Relaxed surfaces of TeCa2Sr10Al10Ga4O32 (I-4)

Miller indices refer to the conventional cell with roughly a = 12.3 Å, c = 12.5 Å. A slab's termination, or an adsorbate's site, needn't be the most stable one. Unless it was free, the lattice is the bulk crystal's, which may come from another functional.

A (100) slab (20 Al, 4 Ca, 8 Ga, 64 O, 20 Sr and 2 Te atoms), relaxed in r2SCAN with the first 49 atoms held:
118
Lattice="12.3294 0 0 0 12.479 0 0 0 27.6159" pbc="T T F"
O 7.426 1.087 11.643
O 2.526 6.078 11.6
O 11.09 8.251 11.619
O 3.752 3.492 11.729
Ga 9.104 1.82 12.046
Al 9.437 7.649 11.97
Al 6.165 0 12.19
Sr 0 0.183 12.19
Ca 6.165 3.254 12.19
Sr 0 6.056 12.19
Te 6.165 6.239 12.19
Ca 6.165 9.225 12.19
Al 0 9.359 12.19
Ga 3.226 1.82 12.335
Al 2.893 7.649 12.411
O 4.903 1.087 12.738
O 8.578 3.492 12.652
O 9.803 6.078 12.78
O 1.239 8.251 12.762
O 8.494 8.799 12.857
O 10.128 0.809 13.113
O 11.758 10.468 13.429
Sr 9.219 10.986 13.513
O 6.712 11.392 13.452
Al 9.207 4.716 13.751
Sr 3.355 4.764 13.865
O 2.572 2.215 14.03
O 3.395 7.263 14.069
O 0.923 5.43 14.392
O 5.498 3.68 14.52
O 5.703 8.987 14.603
O 0.59 0.162 14.717
O 10.49 4.024 14.762
O 8.044 5.216 14.96
Sr 7.839 7.714 15
Ga 6.309 10.659 15.129
Al 12.109 11.069 15.083
Sr 4.843 1.493 15.244
Al 4.604 7.763 15.233
Al 1.561 1.523 15.312
Sr 1.322 7.732 15.301
Ga 12.185 4.42 15.416
Sr 10.655 1.475 15.545
Al 6.385 4.83 15.462
O 10.45 11.456 15.585
O 5.575 6.401 15.829
O 8.004 10.264 15.783
O 0.461 2.748 15.942
O 0.667 9.92 16.026
Sr 9.197 10.906 7.574
O 9.531 0.829 8.036
O 8.805 8.514 7.972
O 11.845 2.69 8.439
O 7.119 11.67 8.437
O 11.258 10.218 8.56
O 4.385 10.021 8.697
O 1.618 11.652 8.69
O 6.721 6.422 8.78
Sr 1.636 1.41 8.979
Sr 10.859 7.987 8.992
Sr 7.511 1.386 9.06
Al 10.684 1.483 9.101
Al 7.764 7.821 9.154
Ga 12.31 4.136 9.334
Sr 4.525 7.821 9.349
Ga 5.989 10.595 9.273
Al 0.092 11.19 9.346
O 4.213 5.209 9.403
Al 5.931 5.129 9.595
O 11.779 0.337 9.86
O 6.756 3.658 9.919
O 1.662 3.91 9.9
O 11.387 5.507 9.909
O 6.683 8.96 9.961
O 9.797 2.344 10.409
Sr 8.975 4.771 10.426
O 8.927 7.212 10.364
Sr 3.074 10.922 10.458
Al 3.064 4.703 10.603
O 0.539 10.483 10.974
O 5.579 11.362 11.008
O 2.199 0.799 11.311
O 3.857 8.781 11.563
O 5.298 11.659 16.242
Sr 2.968 10.889 16.328
O 2.681 0.91 16.524
O 3.605 8.486 16.526
Al 9.259 10.949 16.782
Sr 9.277 4.707 17.018
O 6.788 4.163 17.098
O 11.726 5.24 17.051
O 8.299 7.025 17.588
O 4.973 1.924 17.733
O 8.634 12.346 17.687
O 10.098 2.459 17.786
O 1.197 7.46 17.783
O 9.969 9.72 17.824
Al 3.284 1.498 18.097
Ga 9.628 7.998 18.16
Ga 2.896 8.083 18.213
Ca 12.315 9.444 18.186
Al 8.84 1.459 18.301
Sr 5.967 6.302 18.345
Ca 0.225 3.129 18.391
Al 6.088 3.151 18.384
Al 0.062 6.224 18.382
Sr 6.055 12.338 18.384
O 2.356 9.861 18.718
O 2.346 2.719 18.804
O 7.36 1.989 18.939
O 11.135 7.406 18.875
O 3.579 12.4 18.967
O 3.867 6.995 19.209
Al 2.236 11.434 19.404
O 5.373 4.286 19.452
O 0.68 5.05 19.46
Te 12.273 12.24 19.849
Sr 3.038 4.744 19.891

A (100) slab (20 Al, 4 Ca, 8 Ga, 64 O, 20 Sr and 2 Te atoms), relaxed in r2SCAN with the first 66 atoms held:
118
Lattice="12.3294 0 0 0 12.479 0 0 0 30.215" pbc="T T F"
Al 6.165 0 12.025
Sr 0 0.183 12.025
Ca 6.165 3.254 12.025
Sr 0 6.056 12.025
Te 6.165 6.239 12.025
Ca 6.165 9.225 12.025
Al 0 9.359 12.025
Ga 3.226 1.82 12.17
Al 2.893 7.649 12.246
O 8.578 3.492 12.487
O 4.903 1.087 12.573
O 9.803 6.078 12.615
O 1.239 8.251 12.597
O 8.494 8.799 12.692
O 10.128 0.809 12.948
O 11.758 10.468 13.264
Sr 9.219 10.986 13.347
O 6.712 11.392 13.287
Al 9.207 4.716 13.586
Sr 3.355 4.764 13.699
O 2.572 2.215 13.865
O 3.395 7.263 13.904
O 0.923 5.43 14.227
O 5.498 3.68 14.354
O 5.703 8.987 14.438
O 0.59 0.162 14.551
O 10.49 4.024 14.597
O 8.044 5.216 14.795
Sr 7.839 7.714 14.835
Al 12.109 11.069 14.918
Ga 6.309 10.659 14.964
Al 1.561 1.523 15.147
Sr 4.843 1.493 15.079
Sr 1.322 7.732 15.136
Al 4.604 7.763 15.068
Ga 12.185 4.42 15.251
Al 6.385 4.83 15.297
Sr 10.655 1.475 15.38
O 10.45 11.456 15.42
O 8.004 10.264 15.618
O 5.575 6.401 15.664
O 0.461 2.748 15.777
O 0.667 9.92 15.861
O 5.242 11.67 15.988
O 2.77 1.023 16.311
O 3.593 8.455 16.35
Sr 2.81 11.004 16.515
Al 9.287 10.956 16.629
Sr 9.276 4.747 16.868
O 11.782 5.153 16.928
O 6.736 4.228 16.951
O 8.366 7.049 17.267
O 10 2.559 17.523
O 4.926 2.011 17.618
O 1.262 7.326 17.642
O 8.691 12.317 17.6
O 9.917 9.731 17.728
Al 3.272 1.409 17.969
Ga 2.939 8.059 18.045
Te 0 0 18.19
Ca 0 2.986 18.19
Al 6.165 3.12 18.19
Al 0 6.239 18.19
Sr 6.165 6.423 18.19
Ca 0 9.493 18.19
Sr 6.165 12.296 18.19
O 8.043 8.558 7.627
O 6.848 11.609 7.774
Ga 7.096 9.961 8.183
O 6.691 6.064 8.734
Al 7.568 7.593 9.013
Sr 6.254 0.848 9.11
O 3.98 4.977 9.222
Al 5.684 4.803 9.389
Sr 4.31 7.444 9.549
O 6.373 8.849 9.575
O 6.605 3.39 9.744
O 8.846 7.21 10.151
Sr 8.624 4.913 10.263
Al 2.732 4.613 10.53
O 1.039 4.351 10.601
Sr 2.982 11.017 10.727
O 5.551 11.635 10.664
O 0.672 10.567 10.945
O 2.207 0.666 11.298
O 2.807 6.209 11.334
O 7.458 1.082 11.434
O 3.872 8.843 11.421
O 3.753 3.491 11.546
O 11.095 8.234 11.555
Al 9.474 7.685 11.747
Ga 8.862 1.756 12.271
Ga 9.632 7.996 17.944
Al 9.021 1.446 18.468
O 7.399 1.994 18.66
O 2.412 9.73 18.669
O 2.292 2.603 18.794
O 11.036 7.322 18.781
O 3.958 6.905 18.917
O 3.358 12.449 18.881
O 5.493 4.327 19.27
Sr 3.182 4.778 19.488
O 0.614 5.396 19.551
O 5.126 10.59 19.614
Al 3.432 10.853 19.685
Sr 9.87 11.152 19.952
O 9.648 0.97 20.063
O 11.889 9.63 20.471
O 12.121 2.609 20.639
Sr 1.855 1.204 20.666
Al 0.481 11.042 20.826
O 2.184 11.217 20.993
Sr 12.24 7.087 21.105
Al 10.926 1.353 21.202
O 11.803 12.304 21.481
Ga 11.398 3.721 22.031
O 11.646 5.37 22.44
O 10.452 2.318 22.588

A (130) slab (30 Al, 6 Ca, 12 Ga, 96 O, 30 Sr and 3 Te atoms), relaxed in r2SCAN with the first 71 atoms held:
177
Lattice="12.479 0 0 -6.2395 19.4945 0 0 0 28.3714" pbc="T T F"
Sr -1.475 13.459 12.043
O -2.559 15.699 11.986
O 2.748 15.921 12.001
Al 1.409 6.933 12.221
O 1.023 13.562 12.224
Ga 4.42 16.662 12.308
O 5.153 2.98 12.441
Ga 8.059 6.641 12.398
O -4.024 12.769 12.447
O 4.024 18.477 12.392
O 7.326 4.923 12.546
Al -1.409 16.839 12.6
Al 10.956 0.519 12.946
O -0.162 7.537 12.874
O 4.228 9.597 12.871
Al 1.523 15.077 12.946
Sr -4.747 15.307 12.881
O 9.731 6.334 13.139
O 7.049 7.95 13.087
Sr 4.747 0.584 13.176
O 0.162 16.186 13.204
O -0.809 11.319 13.312
O 2.559 6.32 13.361
Te 0 3.899 13.464
Ca 2.986 3.899 13.464
Al 6.239 3.899 13.464
Ca 9.493 3.899 13.464
O 2.559 1.478 13.568
O 5.43 15.973 13.617
O 6.401 11.106 13.725
O 9.731 1.464 13.79
Sr 4.747 7.214 13.753
O 0.809 19.342 13.842
Al -1.523 7.279 13.983
Sr 1.493 11.985 14.048
Al 7.763 12.215 13.983
O 12.317 0.261 14.055
O -2.011 17.695 14.058
Al 4.83 10.453 14.329
O 7.326 2.875 14.383
Ga 8.059 1.156 14.531
O 5.153 4.817 14.488
O -2.215 8.815 14.537
O 2.215 14.523 14.482
Ga -1.82 10.63 14.621
Al 1.409 0.864 14.708
O 7.263 13.73 14.705
O -3.492 11.371 14.928
O 3.68 11.593 14.943
Sr 4.764 13.833 14.886
Sr 7.714 9.22 15.227
O 5.216 9.038 15.33
O -4.228 16.189 15.264
Al -3.12 17.545 15.414
Sr 0.183 17.545 15.414
Sr 6.056 17.545 15.414
O -1.023 6.557 15.498
Sr 1.475 6.376 15.601
O -4.228 18.901 15.564
Sr 11.004 1.763 15.941
O 9.92 4.003 15.885
O 2.748 4.224 15.899
O 1.023 1.866 16.123
Al 7.649 14.731 16.12
Ga 4.42 4.965 16.207
O 8.455 1.072 16.346
O 4.024 6.78 16.291
O -1.087 10.778 16.34
Ga 1.82 14.439 16.297
O 1.087 12.72 16.445
Al -1.409 5.143 16.499
O 5.34 10.42 7.62
Sr 7.626 10.481 7.906
Te -0.463 14.591 7.995
Sr 4.735 5.474 8.063
O 8.984 8.358 8.196
O 3.989 7.727 8.271
O -2.079 10.904 8.337
O 7.118 5.934 8.409
O -5.079 16.383 8.605
O 2.391 5.14 8.659
Ga -1.97 9.149 8.658
Al 4.924 9.109 8.684
Sr 4.592 12.328 8.947
O 4.899 14.729 8.872
Ga -4.592 18.041 8.909
Sr 1.793 7.434 8.958
Al -1.38 12.39 9.048
Al 7.754 7.38 9.076
O -2.794 17.88 9.224
O 6.553 8.634 9.351
Ca 2.817 15.43 9.429
O -5.431 19.466 9.377
O 5.506 3.581 9.478
Ca -3.03 15.443 9.54
O -0.717 8.299 9.564
Al 6.183 15.534 9.643
O 2.643 17.711 9.651
O 2.561 13.195 9.789
Sr 4.664 18.786 9.832
O 6.974 11.615 9.938
O -2.75 13.117 9.941
O 0.232 3.371 10.025
Sr 7.694 4.335 10.012
Al 1.62 4.484 10.046
O 4.21 9.942 10.141
Al -1.894 18.887 10.229
O -0.217 11.94 10.314
O 7.403 14.587 10.525
O 4.039 1.007 10.646
O 8.531 6.834 10.613
Ga 8.03 12.86 10.64
Ga 4.444 2.907 10.699
O 0.979 5.94 10.848
Al 1.415 12.513 10.819
O 5.559 16.712 10.816
Sr -1.496 6.196 10.868
Al 11.412 3.02 11.104
O 2.769 3.572 11.093
O 9.927 3.877 11.073
Sr 1.491 1.443 11.178
O 11.39 1.292 11.421
O 2.042 8.377 11.379
Sr -0.117 9.762 11.519
Al 3.132 9.758 11.494
Sr 6.383 9.815 11.464
O -0.983 18.164 11.478
Sr 1.612 18.088 11.647
O 1.988 11.071 11.738
Sr 7.744 3.544 16.733
O 6.03 15.314 16.665
Al 4.692 8.311 16.848
O -2.018 17.431 16.774
Al 1.542 3.362 16.898
O 3.487 14.11 17.033
O 0.795 15.731 16.994
O 0.155 4.489 17.053
Sr -1.528 8.412 17.096
O -3.631 14.073 17.128
Ca 3.192 11.736 17.282
Al -0.088 11.805 17.392
Ca -3.197 11.958 17.385
O 5.531 18.984 17.419
O 8.691 9.387 17.519
O 5.467 4.346 17.55
O 3.455 9.3 17.598
O 0.288 18.793 17.598
Sr 1.689 0.335 17.935
Al 7.844 0.39 17.862
O 10.404 6.035 17.888
O 0.803 7.597 17.918
O 6.092 8.004 17.898
Al 4.871 14.823 17.9
Ga 1.736 9.083 18.03
Sr -1.629 15.063 17.953
O 1.108 10.725 18.203
Al -1.342 18.275 18.22
O -1.254 12.692 18.27
Ga 4.322 18.056 18.3
Al 7.69 8.374 18.415
O 2.117 2.86 18.457
O 3.919 0.152 18.631
O 4.194 16.312 18.656
O 2.78 18.867 18.712
O 7.391 1.822 18.787
Te 5.829 12.523 18.81
Sr 4.408 2.416 18.982
Sr 1.361 16.808 19.034
O 8.282 4.468 19.151
Sr 0.093 5.538 19.315
O -0.918 16.975 19.3
Sr 6.065 5.832 19.377
Al 9.464 5.811 19.39
O 8.223 7.133 19.447
Al 7.381 3.172 19.809
O 5.941 3.68 20.505
O -1.781 5.582 20.531

A (110) slab (20 Al, 4 Ca, 8 Ga, 64 O, 20 Sr and 2 Te atoms), relaxed in r2SCAN with the first 68 atoms held:
118
Lattice="10.7209 0 0 -3.4583 10.1478 0 0 0 33.5989" pbc="T T F"
O 1.958 4.934 12.046
O 7.452 1.081 12.171
Sr 9.001 3.045 12.344
Al -1.698 7.015 12.589
O 3.212 0.848 12.717
Sr 5.279 2.059 12.766
O -0.782 5.508 12.781
O 4.674 5.664 12.821
O 7.316 6.73 12.921
Ga 0.799 4.863 13.517
O 0.477 3.038 13.574
Al 7.892 0.291 13.699
O 6.912 3.721 13.691
Ga 6.297 5.404 13.722
O -1.121 8.276 13.697
O 4.817 8.751 13.66
Al -0.883 10.038 14.011
O 9.062 1.386 14.531
O 6.39 0.627 14.62
Sr 3.504 7.001 14.636
Sr 7.057 8.481 14.712
O 1.108 0.466 14.829
Al 0.034 1.849 14.797
O 1.412 5.667 14.996
O 5.929 6.154 15.383
O 0.216 9.991 15.428
Al 5.36 0 15.9
Sr 7.283 2.686 15.9
Sr -0.02 7.462 15.9
O 0.281 2.523 16.418
O 2.298 8.501 16.372
O -2.181 8.239 16.805
Al 5.37 5.703 17.004
O 3.715 6.272 16.972
Sr 2.12 4.342 17.089
Sr 1.865 0.501 17.165
O 5.622 1.176 17.181
O 5.479 3.951 17.27
Al 2.697 7.476 17.79
O 3.098 2.309 18.141
Al 4.819 2.49 18.102
Ga -0.548 2.63 18.079
O 8.382 2.669 18.11
O 1.106 6.682 18.104
O 6.353 6.505 18.227
Ga 7.976 7.399 18.284
O 0.379 4.022 18.88
Sr 7.336 0.587 19.035
O 0.222 1.178 18.98
O -1.624 6.111 19.02
O 3.398 8.388 19.084
Al 0.098 5.73 19.212
Sr 7.068 4.428 19.457
O 5.709 2.329 19.63
O 7.67 8.519 19.755
Al 0 0 20.26
Ca 1.894 2.646 20.26
Te 3.631 5.074 20.26
Ca 5.369 7.502 20.26
O 5.59 10.008 20.764
O 0.363 6.155 20.889
Sr 1.911 8.119 21.062
Al 5.392 1.941 21.307
O 6.844 5.922 21.435
O 6.308 0.434 21.499
O 1.043 0.59 21.539
Sr -1.811 7.133 21.484
O 3.685 1.656 21.639
O 3.968 7.617 7.739
O 0.029 1.259 8.109
O 4.934 3.428 8.22
Sr 5.288 5.668 8.234
Sr 5.462 9.35 8.203
O -1.69 9.082 8.64
Al 1.479 0.617 8.761
Ga 3.08 7.653 9.318
O 8.221 1.463 9.391
Al 9.858 1.965 9.427
O 6.658 7.411 9.351
O 2.737 1.495 9.504
Ga 4.407 2.426 9.534
O 1.358 7.644 9.734
Al -2.571 8.107 9.778
O 3.99 9.071 10.221
O 5.436 1.069 10.337
O -0.308 3.312 10.308
Sr 0.294 5.664 10.343
O 3.929 6.204 10.259
Al 7.13 0.63 10.494
Sr 0.22 9.484 10.647
O -1.444 7.371 10.876
O 3.985 3.39 11.132
Te 0.03 0.034 11.343
Al 3.648 5.054 11.538
Ca 5.37 7.652 11.545
Ca 1.9 2.47 11.652
O 4.131 8.061 22.227
O 1.225 3.621 22.307
Ga 4.451 9.95 22.253
O 5.986 3.185 22.42
Al 0.753 5.287 22.394
O -0.166 8.783 22.375
Ga 2.666 0.328 22.515
Al 6.32 4.942 22.823
Al 3.712 6.462 22.78
O 2.017 6.366 23.142
O -0.698 5.715 23.234
Sr 3.352 3.288 23.453
O 8.549 0.682 23.637
O 4.764 5.399 23.562
Sr 0.059 1.79 23.689
O 2.409 1.147 24.114
O 7.468 4.855 24.101
Sr 7.44 2.505 24.597
Sr 0.166 7.636 24.623
Al -1.574 5.062 24.675
O 9.535 3.361 24.921
O -1.176 6.333 25.766

A (121) slab (30 Al, 6 Ca, 12 Ga, 96 O, 30 Sr and 3 Te atoms), relaxed in r2SCAN with the first 71 atoms held:
177
Lattice="10.7209 0 0 -0.173 17.5416 0 0 0 30.3612" pbc="T T F"
O 6.498 17.53 12.073
O 2.124 5.515 12.166
O 7.324 14.441 12.24
Ca 5.023 15.575 12.308
O 1.013 2.405 12.37
Sr 10.421 4.409 12.394
O 0.017 17.056 12.431
O 5.795 2.836 12.574
O 8.329 5.745 12.743
O 3.052 14.221 12.887
O 7.198 9.18 13.072
O 1.817 10.728 13.08
Sr 3.478 8.781 13.44
Sr 8.781 11.306 13.429
Te 3.458 0.14 13.514
O 3.512 3.791 14.016
Ga 2.493 5.34 13.98
Ga 7.63 14.682 14.074
O 8.751 16.166 14.075
Al 10.472 16.592 14.098
Al 5.219 3.38 14.162
Ga 7.716 5.708 14.426
Sr 6.895 0.301 14.532
Al 2.351 14.37 14.464
O 0.87 4.666 14.633
O 0.76 15.214 14.586
O 6.007 15.429 14.567
Ca 1.721 2.247 14.721
O 6.135 4.782 14.745
O 3.107 6.785 14.843
Al 6.951 8.959 14.814
Al 1.556 11.112 14.775
O 8.194 13.218 14.939
O 0.206 0.367 15.235
O 1.952 12.776 15.184
O 7.394 7.32 15.285
O 5.258 9.229 15.274
O 10.591 11.013 15.263
O 5.536 2.209 15.425
O 8.024 10.175 15.474
O 2.585 9.932 15.575
O 8.875 4.915 15.667
O 3.369 15.008 15.771
Al 10.548 4.543 16.036
Al 5.024 15.518 16.027
Sr 10.355 13.443 16.11
Sr 5.196 6.703 16.348
Sr 1.474 7.767 16.472
Al 4.088 9.766 16.541
Al 9.492 10.268 16.469
O 8.209 1.159 16.575
Ga 10 1.177 16.621
O 0.049 2.885 16.561
Sr 6.711 11.968 16.635
Sr 1.774 16.741 16.63
Al 4.646 1.309 16.671
O 2.925 1.486 16.727
O 5.132 17.17 16.667
Sr 7.163 3.425 16.807
O 10.129 8.794 17.117
O 5.583 14.321 17.21
O 0.235 5.705 17.284
Ca 8.654 6.839 17.351
O 4.471 11.211 17.414
Sr 3.158 13.215 17.437
O 3.648 8.32 17.474
O 9.254 11.641 17.618
O 1.066 14.551 17.787
O 6.683 5.486 17.931
O 0.108 0.444 18.116
O 5.449 1.992 18.123
Te 8.908 7.853 7.174
O 9.757 6.19 7.841
O 3.446 0.833 8.026
O 9.099 1.664 8.039
Sr 0.234 0.349 8.347
Sr 5.311 2.206 8.313
O 3.145 12.783 8.342
O -0.043 12.47 8.873
O 5.366 7.454 8.958
Al 7.095 7.77 9.112
Al 1.691 12.347 9.284
Ga 9.757 13.966 9.279
Ga 4.317 6.02 9.354
Al 9.467 5.667 9.472
Sr 3.488 9.139 9.518
Ga 3.687 14.126 9.51
O 10.16 15.644 9.542
Al 3.427 0.157 9.603
Al 8.821 2.286 9.603
O 2.723 6.788 9.627
O 4.785 4.356 9.657
O 8.136 13.275 9.699
Ca 8.896 10.99 9.768
O 7.93 6.484 9.949
O 3.615 15.943 9.888
O 9.194 4.012 10.018
O 7.331 9.211 10.125
O 7.123 2.207 10.193
O 1.858 10.815 10.189
O 1.801 0.445 10.319
O 4.599 1.246 10.424
O 2.087 13.549 10.484
O 9.828 1.204 10.605
O 5.188 13.658 10.594
O 10.647 6.306 10.651
Al 1.598 6.727 10.991
Al 6.884 13.292 10.967
Sr 6.915 4.525 11.093
Al 6.047 1.447 11.41
Sr 8.553 16.583 11.363
Al 0.593 0.978 11.519
O 4.595 9.865 11.514
O 10.036 10.19 11.543
O 7.13 11.635 11.536
Sr 1.633 15.62 11.452
Sr 3.229 3.004 11.582
O 1.675 8.392 11.587
Ga 6.388 9.936 11.572
Al 1.052 10.057 11.595
Sr 8.966 7.878 11.77
Sr 3.518 12.172 11.92
Sr 7.033 0.037 18.497
Sr 1.648 2.519 18.515
Te 6.931 9.039 18.506
Ga 5.883 14.122 19.046
Ga 0.514 5.915 19.112
O 1.677 7.369 19.064
O 7.023 12.654 19.052
Al 3.386 7.844 19.159
Al 8.72 12.219 19.211
Al 5.963 5.605 19.52
Ga 0.466 14.551 19.48
O 4.384 6.437 19.592
O 9.583 6.616 19.561
Sr 10.478 8.955 19.642
O 4.293 13.391 19.652
Al 5.195 2.347 19.83
O 9.627 13.616 19.784
Al 10.57 0.225 19.854
O 1.133 4.46 19.934
Ca 4.968 11.097 19.886
O 6.414 15.613 19.888
O 8.854 0.273 20.172
O 3.484 2.286 20.18
O 5.597 4.013 20.266
O 3.769 9.131 20.268
O 0.126 16.14 20.407
O 9.113 11.048 20.478
O 0.873 1.394 20.648
O 6.26 1.227 20.672
O 1.604 13.847 20.748
O 6.903 6.256 20.863
Al 7.874 9.888 20.916
Sr 3.202 4.652 21.081
Al 8.637 6.682 21.089
Al 3.315 13.401 21.141
Sr 8.435 15.462 21.124
O 1.083 9.803 21.321
Al 7.843 0.921 21.531
Al 2.455 1.643 21.522
O 8.585 8.405 21.472
O 3.14 11.7 21.495
Sr 5.542 8.193 21.634
O 6.377 10.362 21.553
Sr 0.449 11.89 21.658
Sr 10.607 3.505 21.947
Ga 2.823 9.776 21.905
Sr 5.102 16.642 21.899
Ca 1.827 15.872 22.039
O 3.091 0.142 22.08
O 8.501 2.375 22.155
O 9.13 5.422 22.164
O 3.681 14.719 22.195
Sr 7.156 4.186 22.288
O 2.206 3.065 22.49
O 7.389 17.036 22.485
